Relaxed structures: Cmce Bi2TeO6(110) on I-42d ZnCN2(100)

1 cell of Bi2TeO6(110) on 1 of ZnCN2(100), with [001] along [001]; the film is strained by +1.4% and +0.3% in the plane and −1.1% along its normal. The learned potential PET-MAD placed the film on the substrate, for up to three pairs of terminations. DFT then relaxed up to 6 Å on each side of the interface, with the rest of the substrate held and the rest of the film rigid, and the same atoms of each slab alone.

The interface (16 Bi, 20 C, 40 N, 48 O, 8 Te and 20 Zn atoms), relaxed in r2SCAN+rVV10:
152
Lattice="5.4492 0 0 0 8.6927 0 0 0 56" pbc="T T F"
N 1.839 4.69 6.726
C 0.747 4.885 7.159
Zn 3.452 4.082 7.48
N 5.048 5.148 7.589
N 3.368 2.524 8.585
C 2.213 2.099 8.823
N 1.129 1.661 9.04
Zn 4.955 6.158 9.209
Zn 4.859 2.085 9.736
N 3.218 6.002 10.023
C 2.121 6.527 9.973
N 1.005 7.024 10.022
N 5.037 3.784 10.977
N 4.534 0.599 11.07
C 0.687 3.777 11.512
C 3.432 0.566 11.592
Zn 3.415 4.7 11.618
Zn 0.716 8.321 11.565
N 1.787 3.708 12.04
N 2.33 0.595 12.117
N 3.653 6.011 13.107
C 4.768 6.519 13.143
N 0.433 7.028 13.107
Zn 2.043 2.173 13.33
Zn 2.043 6.519 14.12
N 0.433 1.665 14.344
C 4.768 2.173 14.307
N 3.653 2.682 14.344
N 1.796 4.965 15.39
N 2.291 8.074 15.39
Zn 0.681 0.395 15.898
Zn 3.406 3.951 15.898
C 0.681 4.928 15.898
C 3.406 8.111 15.898
N 5.016 4.965 16.407
N 4.52 8.074 16.407
N 0.929 1.665 17.453
C 2.043 2.173 17.489
N 3.158 2.682 17.453
Zn 4.768 6.519 17.677
Zn 4.768 2.173 18.466
N 3.158 6.011 18.69
C 2.043 6.519 18.654
N 0.929 7.028 18.69
N 4.52 0.618 19.736
N 5.016 3.728 19.736
C 3.406 0.582 20.245
C 0.681 3.764 20.245
Zn 3.406 4.741 20.245
Zn 0.681 8.298 20.245
N 2.291 0.618 20.753
N 1.796 3.728 20.753
N 3.653 6.011 21.8
C 4.768 6.519 21.836
N 0.433 7.028 21.8
Zn 2.043 2.173 22.023
Zn 2.043 6.519 22.813
N 0.433 1.665 23.036
C 4.768 2.173 23
N 3.653 2.682 23.036
N 1.786 4.954 24.077
N 2.279 8.077 24.092
Zn 0.684 0.428 24.622
Zn 3.393 3.94 24.579
C 0.667 4.926 24.569
C 3.4 8.128 24.582
N 4.996 4.98 25.059
N 4.517 8.103 25.078
N 3.204 2.615 26.092
N 0.95 1.66 26.215
C 2.081 2.134 26.189
Zn 4.803 6.532 26.317
Zn 4.798 2.41 27.21
N 3.177 6.147 27.346
C 2.06 6.636 27.292
N 0.934 7.119 27.347
N 0.185 4.081 28.115
C 1.251 3.684 28.502
N 2.41 3.391 28.894
O 4.676 1.712 29.032
Zn 3.387 5.189 29.116
Bi 0.581 7.989 29.563
O 2.614 0.253 29.718
Te 3.265 1.954 30.244
O 4.619 6.23 30.213
O 1.901 6.325 30.173
O 3.769 3.595 31.059
Bi 0.476 4.691 31.184
O 1.585 2.082 31.379
O 4.323 1.029 31.631
Bi 3.19 7.097 31.841
O 0.88 8.12 32.063
Te 0.515 1.148 32.748
O 1.907 5.511 32.769
O 4.642 5.498 32.786
O 0.161 2.865 33.407
Bi 3.351 3.839 33.606
O 2.158 1.108 33.857
O 4.905 0.283 34.15
Bi 0.613 6.291 34.459
O 2.92 7.243 34.721
Te 3.266 0.326 35.286
O 1.907 4.673 35.278
O 4.621 4.665 35.269
O 3.623 2.101 35.843
Bi 0.488 3.047 36.136
O 1.706 0.372 36.475
O 4.423 8.137 36.627
Bi 3.201 5.456 36.946
O 0.888 6.405 37.255
O 1.888 3.842 37.803
O 4.637 3.831 37.794
Te 0.545 8.185 37.805
O 0.181 1.266 38.358
Bi 3.318 2.216 38.658
O 2.097 8.229 39.001
O 4.831 7.311 39.139
Bi 0.6 4.633 39.473
O 2.92 5.581 39.764
O 1.907 3.011 40.322
O 4.621 3.003 40.312
Te 3.266 7.356 40.33
O 3.623 0.439 40.887
Bi 0.488 1.385 41.179
O 1.706 7.403 41.518
O 4.423 6.475 41.67
Bi 3.201 3.794 41.99
O 0.888 4.743 42.298
O 1.888 2.18 42.847
O 4.637 2.169 42.838
Te 0.545 6.523 42.849
O 0.181 8.296 43.402
Bi 3.327 0.601 43.7
O 2.224 6.57 43.965
O 4.933 5.747 44.355
Bi 0.587 2.982 44.56
O 2.918 3.953 44.696
Te 3.251 5.667 45.347
O 1.883 1.382 45.391
O 4.551 1.399 45.425
O 3.551 7.382 46.142
O 1.599 5.761 46.421
Bi 0.476 8.487 46.365
O 4.151 4.834 46.915
O 0.714 3.182 47.012
Bi 3.143 2.054 47.112
Te 0.536 4.902 47.764
O 1.938 0.409 47.88
O 4.544 0.472 47.961
O 0.046 6.683 48.257
Bi 3.336 7.496 48.371
O 1.497 4.565 49.265

The strained slab of Cmce Bi2TeO6(110) alone (16 Bi, 48 O and 8 Te atoms), relaxed in r2SCAN+rVV10:
72
Lattice="5.4492 0 0 0 8.6927 0 0 0 33.6" pbc="T T F"
O 4.934 1.608 6.919
Bi 0.528 8.158 6.973
O 2.638 0.335 7.287
O 3.103 3.737 7.439
O 1.831 6.467 7.632
O 4.655 6.554 7.656
Te 3.341 1.972 7.805
Bi 0.541 4.889 8.323
O 1.641 2.251 8.969
Bi 3.223 7.065 9.189
O 0.544 8.402 9.222
O 4.198 1.815 9.489
O 1.821 5.439 10.087
O 4.56 5.426 10.076
Te 0.531 1.301 10.251
O 0.299 2.934 11.121
Bi 3.357 3.83 11.078
O 2.17 0.96 11.245
O 4.924 0.285 11.569
Bi 0.62 6.215 11.821
O 2.932 7.22 12.158
Te 3.278 0.303 12.723
O 4.633 4.643 12.706
O 1.919 4.65 12.715
O 3.635 2.079 13.28
Bi 0.501 3.024 13.573
O 1.718 0.35 13.912
O 4.435 8.115 14.064
Bi 3.214 5.434 14.383
O 0.901 6.383 14.692
O 1.901 3.82 15.241
O 4.649 3.809 15.231
Te 0.557 8.162 15.242
O 0.193 1.243 15.795
Bi 3.33 2.193 16.096
O 2.11 8.207 16.438
O 4.844 7.289 16.576
Bi 0.612 4.611 16.91
O 2.932 5.558 17.201
O 4.633 2.981 17.75
O 1.919 2.988 17.759
Te 3.278 7.334 17.767
O 3.635 0.416 18.324
Bi 0.501 1.362 18.616
O 1.718 7.38 18.955
O 4.435 6.453 19.107
Bi 3.214 3.772 19.427
O 0.901 4.721 19.735
O 4.649 2.147 20.275
O 1.901 2.157 20.284
Te 0.557 6.5 20.286
O 0.193 8.274 20.839
Bi 3.34 0.578 21.137
O 2.236 6.548 21.402
O 4.945 5.724 21.792
Bi 0.599 2.96 21.997
O 2.931 3.93 22.133
O 1.896 1.359 22.828
Te 3.264 5.644 22.784
O 4.564 1.376 22.862
O 3.564 7.359 23.579
Bi 0.488 8.465 23.802
O 1.611 5.738 23.858
O 0.727 3.16 24.449
O 4.163 4.811 24.352
Bi 3.155 2.032 24.549
Te 0.548 4.879 25.201
O 1.95 0.386 25.317
O 4.556 0.449 25.398
O 0.059 6.66 25.694
Bi 3.349 7.473 25.808
O 1.509 4.543 26.702

The interface (16 Bi, 20 C, 40 N, 48 O, 8 Te and 20 Zn atoms), relaxed in r2SCAN+rVV10:
152
Lattice="5.4492 0 0 0 8.6927 0 0 0 56" pbc="T T F"
N 0.304 1.459 7.314
C 4.766 2.172 7.302
N 3.779 2.885 7.332
Zn 2.032 2.195 7.472
N 2.441 0.159 8.467
N 1.641 4.176 8.47
C 0.643 4.594 9.012
C 3.441 8.445 9.011
Zn 0.622 0.336 9.102
Zn 3.465 4.012 9.122
N 5.055 4.994 9.536
N 4.485 8.055 9.533
N 0.913 1.716 10.595
C 2.043 2.175 10.641
N 3.174 2.633 10.604
Zn 4.767 6.527 10.768
Zn 4.771 2.173 11.635
N 3.147 5.99 11.787
C 2.044 6.518 11.762
N 0.941 7.046 11.793
N 4.52 0.618 12.862
N 5.016 3.728 12.862
C 3.406 0.582 13.37
C 0.681 3.764 13.37
Zn 3.406 4.741 13.37
Zn 0.681 8.298 13.37
N 2.291 0.618 13.879
N 1.796 3.728 13.879
N 3.653 6.011 14.925
N 0.433 7.028 14.925
C 4.768 6.519 14.961
Zn 2.043 2.173 15.149
Zn 2.043 6.519 15.938
C 4.768 2.173 16.126
N 0.433 1.665 16.162
N 3.653 2.682 16.162
N 1.796 4.965 17.208
N 2.291 8.074 17.208
Zn 0.681 0.395 17.717
Zn 3.406 3.951 17.717
C 0.681 4.928 17.717
C 3.406 8.111 17.717
N 5.016 4.965 18.225
N 4.52 8.074 18.225
N 0.929 1.665 19.271
C 2.043 2.173 19.308
N 3.158 2.682 19.271
Zn 4.768 6.519 19.495
Zn 4.768 2.173 20.285
N 3.158 6.011 20.508
C 2.043 6.519 20.472
N 0.929 7.028 20.508
N 4.52 0.618 21.555
N 5.016 3.728 21.555
C 3.406 0.582 22.063
C 0.681 3.764 22.063
Zn 3.406 4.741 22.063
Zn 0.681 8.298 22.063
N 2.291 0.618 22.571
N 1.796 3.728 22.571
N 3.707 6.081 23.619
C 4.831 6.577 23.686
N 0.488 7.096 23.683
Zn 2.021 2.14 23.828
N 3.775 2.71 24.507
C 4.819 2.087 24.651
Zn 2.164 6.769 24.691
N 0.428 1.494 24.825
Zn 3.559 4.152 25.858
N 1.914 5.18 25.874
N 2.433 8.214 26.1
C 0.75 5.056 26.273
Zn 0.706 0.494 26.652
N 5.074 5.022 26.716
C 3.386 8.395 26.838
N 3.418 2.819 27.395
C 2.256 2.5 27.512
N 4.381 8.636 27.529
N 1.077 2.181 27.607
Zn 5.037 3.207 28.473
O 1.199 8.084 28.801
Bi 2.347 5.875 29.016
O 4.479 6.603 29.527
O 0.91 4.254 29.685
Te 5.017 8.397 29.655
O 3.639 4.166 29.76
O 4.99 1.561 29.908
Bi 2.263 2.568 30.519
O 3.265 8.628 30.826
Bi 4.975 4.938 31.33
O 2.259 6.063 31.258
O 0.433 8.123 31.379
O 0.852 3.228 32.149
O 3.557 3.248 32.19
Te 2.187 7.733 32.177
O 1.989 0.702 33.013
Bi 5.041 1.597 33.026
O 3.83 7.411 33.218
O 1.142 6.746 33.55
Bi 2.303 4.004 33.88
O 4.611 4.975 34.137
O 0.862 2.397 34.685
O 3.598 2.405 34.694
Te 4.956 6.75 34.703
O 5.313 8.526 35.259
Bi 2.179 0.779 35.552
O 3.397 6.797 35.891
O 0.664 5.869 36.043
Bi 4.892 3.188 36.362
O 2.579 4.137 36.671
O 0.878 1.563 37.21
O 3.579 1.574 37.22
Te 2.236 5.917 37.221
O 1.871 7.691 37.774
Bi 5.009 8.64 38.075
O 3.788 5.961 38.417
O 1.073 5.043 38.555
Bi 2.291 2.365 38.889
O 4.611 3.313 39.18
O 0.862 0.735 39.729
O 3.598 0.743 39.738
Te 4.956 5.088 39.746
O 5.313 6.864 40.303
Bi 2.179 7.809 40.596
O 3.397 5.135 40.934
O 0.664 4.207 41.086
Bi 4.892 1.526 41.406
O 2.579 2.475 41.714
Te 2.236 4.255 42.265
O 0.878 8.594 42.254
O 3.579 8.604 42.263
O 1.871 6.028 42.818
Bi 5.018 7.025 43.116
O 3.914 4.303 43.381
O 1.174 3.479 43.771
Bi 2.277 0.714 43.976
O 4.609 1.685 44.112
Te 4.942 3.399 44.763
O 0.793 7.824 44.841
O 3.574 7.807 44.807
O 5.242 5.114 45.558
O 3.289 3.493 45.837
Bi 2.166 6.219 45.781
O 0.392 2.566 46.331
O 2.405 0.914 46.428
Bi 4.833 8.479 46.528
Te 2.227 2.634 47.18
O 3.628 6.833 47.296
O 0.785 6.897 47.377
O 1.737 4.415 47.673
Bi 5.027 5.228 47.787
O 3.187 2.297 48.681

The interface (16 Bi, 20 C, 40 N, 48 O, 8 Te and 20 Zn atoms), relaxed in r2SCAN+rVV10:
152
Lattice="5.4492 0 0 0 8.6927 0 0 0 56" pbc="T T F"
N 1.839 4.69 6.505
C 0.747 4.885 6.937
Zn 3.452 4.082 7.258
N 5.048 5.148 7.367
N 3.368 2.524 8.364
C 2.213 2.099 8.602
N 1.129 1.661 8.819
Zn 4.955 6.158 8.987
Zn 4.859 2.085 9.515
N 3.218 6.002 9.802
C 2.121 6.527 9.752
N 1.005 7.024 9.801
N 4.534 0.599 10.849
N 5.037 3.784 10.755
C 0.687 3.777 11.291
Zn 0.716 8.321 11.344
C 3.432 0.566 11.37
Zn 3.415 4.7 11.397
N 1.787 3.708 11.819
N 2.33 0.595 11.896
N 3.653 6.011 12.886
C 4.768 6.519 12.922
N 0.433 7.028 12.886
Zn 2.043 2.173 13.109
Zn 2.043 6.519 13.899
N 0.433 1.665 14.122
C 4.768 2.173 14.086
N 3.653 2.682 14.122
N 1.796 4.965 15.169
N 2.291 8.074 15.169
Zn 0.681 0.395 15.677
Zn 3.406 3.951 15.677
C 0.681 4.928 15.677
C 3.406 8.111 15.677
N 5.016 4.965 16.186
N 4.52 8.074 16.186
N 0.929 1.665 17.232
N 3.158 2.682 17.232
C 2.043 2.173 17.268
Zn 4.768 6.519 17.456
Zn 4.768 2.173 18.245
C 2.043 6.519 18.433
N 3.158 6.011 18.469
N 0.929 7.028 18.469
N 4.52 0.618 19.515
N 5.016 3.728 19.515
C 3.406 0.582 20.024
C 0.681 3.764 20.024
Zn 3.406 4.741 20.024
Zn 0.681 8.298 20.024
N 2.291 0.618 20.532
N 1.796 3.728 20.532
N 3.653 6.011 21.578
C 4.768 6.519 21.615
N 0.433 7.028 21.578
Zn 2.043 2.173 21.802
Zn 2.043 6.519 22.592
N 0.433 1.665 22.815
C 4.768 2.173 22.779
N 3.653 2.682 22.815
N 1.745 4.946 23.833
N 2.288 8.055 23.894
C 0.624 4.915 24.325
Zn 0.676 0.393 24.359
Zn 3.341 3.928 24.368
C 3.415 8.087 24.372
N 4.957 4.967 24.823
N 4.541 8.043 24.842
N 3.029 2.585 25.834
N 0.811 1.567 26.018
C 1.918 2.091 25.97
Zn 4.859 6.522 26.122
Zn 4.623 2.248 26.917
N 3.247 6.215 27.149
C 2.086 6.562 27.123
N 0.918 6.909 27.317
N 5.141 3.95 27.789
C 0.851 3.885 28.199
O 3.902 1.452 28.604
N 1.968 3.75 28.645
Zn 3.656 4.843 28.645
Bi 1.301 7.409 29.671
O 4.644 8.127 30.042
O 0.157 5.735 30.267
O 2.847 5.761 30.25
Te 4.267 1.265 30.38
O 3.943 3.01 30.943
Bi 1.55 4.119 31.081
O 0.559 1.373 31.231
O 3.038 0.508 31.63
Bi 4.234 6.487 31.873
O 1.154 7.518 32.165
Te 1.47 0.544 32.839
O 0.1 4.882 32.816
O 2.829 4.878 32.804
O 1.77 2.271 33.43
Bi 4.138 3.304 33.65
O 5.239 0.507 33.842
O 2.55 8.405 34.208
Bi 1.399 5.675 34.445
O 4.537 6.647 34.771
O 0.1 4.077 35.329
O 2.836 4.069 35.32
Te 4.191 8.422 35.337
O 3.834 1.505 35.894
Bi 1.519 2.451 36.186
O 0.301 8.469 36.525
O 3.034 7.541 36.677
Bi 4.255 4.861 36.997
O 1.119 5.809 37.305
O 2.82 3.236 37.845
O 0.119 3.246 37.854
Te 1.462 7.589 37.856
O 1.827 0.67 38.409
Bi 4.139 1.62 38.709
O 5.359 7.633 39.051
O 2.625 6.715 39.19
Bi 1.407 4.037 39.524
O 4.537 4.985 39.815
O 0.1 2.415 40.372
O 2.836 2.407 40.363
Te 4.191 6.76 40.381
O 3.834 8.536 40.937
Bi 1.519 0.789 41.23
O 0.301 6.807 41.569
O 3.034 5.879 41.721
Bi 4.255 3.198 42.041
O 1.119 4.147 42.349
O 0.119 1.584 42.898
O 2.82 1.573 42.888
Te 1.462 5.927 42.899
O 1.827 7.7 43.453
Bi 4.123 0.007 43.752
O 5.25 5.978 44.046
O 2.52 5.159 44.428
Bi 1.41 2.384 44.615
O 4.542 3.371 44.77
O 0.094 0.793 45.432
Te 4.204 5.083 45.415
O 2.883 0.801 45.463
O 3.854 6.792 46.192
Bi 1.502 7.888 46.423
O 0.32 5.214 46.601
O 1.197 2.651 46.997
O 3.319 4.236 47.001
Bi 4.29 1.477 47.139
Te 1.534 4.317 47.833
O 0.04 8.533 47.932
O 2.885 8.596 47.994
O 1.93 6.14 48.27
Bi 4.085 6.938 48.426
O 1.045 3.83 49.495

The strained slab of Cmce Bi2TeO6(110) alone (16 Bi, 48 O and 8 Te atoms), relaxed in r2SCAN+rVV10:
72
Lattice="5.4492 0 0 0 8.6927 0 0 0 34.56" pbc="T T F"
O 3.606 1.732 6.963
Bi 1.371 7.412 7.978
O 4.656 8.197 8.168
O 0.174 5.748 8.388
O 2.774 5.83 8.479
Te 4.245 1.32 8.584
Bi 1.579 4.17 9.24
O 0.601 1.373 9.397
O 3.98 3.005 9.364
O 3.075 0.469 9.851
Bi 4.245 6.455 9.971
O 1.182 7.537 10.223
O 0.18 4.819 10.912
Te 1.488 0.558 10.993
O 2.841 4.838 10.954
O 1.788 2.274 11.619
Bi 4.147 3.241 11.771
O 5.25 0.47 11.977
O 2.522 8.377 12.373
Bi 1.419 5.619 12.623
O 4.539 6.628 12.929
O 0.102 4.058 13.486
O 2.838 4.051 13.477
Te 4.193 8.404 13.494
O 3.836 1.486 14.051
Bi 1.521 2.432 14.344
O 0.303 8.45 14.683
O 3.036 7.523 14.835
Bi 4.257 4.842 15.154
O 1.121 5.791 15.463
O 0.121 3.227 16.012
O 2.822 3.217 16.002
Te 1.464 7.57 16.013
O 1.829 0.651 16.566
Bi 4.141 1.601 16.866
O 5.361 7.614 17.209
O 2.627 6.696 17.347
Bi 1.409 4.019 17.681
O 4.539 4.966 17.972
O 0.102 2.396 18.529
O 2.838 2.388 18.521
Te 4.193 6.742 18.538
O 3.836 8.517 19.095
Bi 1.521 0.77 19.387
O 0.303 6.788 19.726
O 3.036 5.86 19.878
Bi 4.257 3.179 20.198
O 1.121 4.128 20.506
O 2.822 1.554 21.046
O 0.121 1.565 21.055
Te 1.464 5.908 21.057
O 1.829 7.681 21.61
Bi 4.125 8.681 21.91
O 5.252 5.959 22.203
O 2.522 5.14 22.586
Bi 1.412 2.365 22.772
O 4.544 3.352 22.927
O 0.096 0.774 23.589
O 2.885 0.782 23.62
Te 4.205 5.064 23.572
O 3.856 6.773 24.349
Bi 1.504 7.87 24.58
O 0.322 5.196 24.758
O 1.199 2.632 25.154
O 3.321 4.218 25.159
Bi 4.292 1.458 25.296
Te 1.536 4.298 25.99
O 0.042 8.514 26.089
O 2.887 8.577 26.151
O 1.932 6.121 26.428
Bi 4.087 6.919 26.583
O 1.047 3.812 27.653
